Relaxed point defects in Ca2AuSi3 (Fmmm)

Each is one defect in a periodic cell, named by the atoms that it adds and removes. Nearby atoms may have rearranged, and its site needn't be the most stable one. Unless it was free, the lattice is the bulk crystal's, which may come from another functional.

One Au vacancy (Au9Ca20Si30), relaxed in r2SCAN:
59
Lattice="-8.216 4.3552 7.1192 -8.216 4.3552 -7.1192 20.5401 -21.7759 0" pbc="T T T"
Si 8.221 -13.074 -4.787
Si 4.113 -8.716 -4.794
Si -0.005 -4.349 -4.794
Si -4.113 0.008 -4.787
Si -8.216 4.355 -4.75
Ca 6.168 -10.894 -3.563
Ca 2.054 -6.533 -3.553
Ca -2.06 -2.172 -3.563
Ca 10.31 -15.3 -3.534
Ca -6.202 2.235 -3.534
Au 8.228 -13.075 -2.372
Au 4.123 -8.704 -2.377
Au -0.015 -4.362 -2.377
Au -4.12 0.009 -2.372
Si 14.38 -17.418 -1.183
Si 6.136 -13.066 -1.165
Si 10.308 -13.058 -1.157
Si 2.032 -8.715 -1.168
Si 6.203 -8.705 -1.159
Si -2.095 -4.361 -1.159
Si 2.076 -4.351 -1.168
Si -6.2 -0.008 -1.157
Si -2.028 0.001 -1.165
Si -10.272 4.352 -1.183
Ca 16.424 -19.58 -0.005
Ca 12.322 -15.285 -0.041
Ca 4.107 -10.911 0.017
Ca 8.214 -10.883 0.004
Ca -0.005 -6.554 -0.006
Ca 4.113 -6.512 -0.006
Ca -4.106 -2.183 0.004
Ca 0.001 -2.154 0.017
Ca -8.214 2.22 -0.041
Ca -12.316 6.515 -0.005
Si 14.435 -17.413 1.149
Si -10.327 4.348 1.149
Si 6.111 -13.072 1.154
Si 10.307 -13.073 1.166
Si 2.022 -8.722 1.16
Si 6.201 -8.707 1.16
Si -2.093 -4.359 1.16
Si 2.086 -4.343 1.16
Si -6.199 0.007 1.166
Si -2.003 0.006 1.154
Au 8.213 -13.066 2.376
Au 4.112 -8.717 2.373
Au -0.004 -4.349 2.373
Au -4.105 0 2.376
Au -8.216 4.355 2.363
Ca 10.266 -15.243 3.559
Ca 6.122 -10.947 3.586
Ca 2.054 -6.533 3.553
Ca -2.014 -2.118 3.586
Ca -6.158 2.177 3.559
Si 8.217 -13.066 4.815
Si 4.106 -8.736 4.793
Si 0.002 -4.329 4.793
Si -4.109 0 4.815
Si -8.216 4.355 4.792
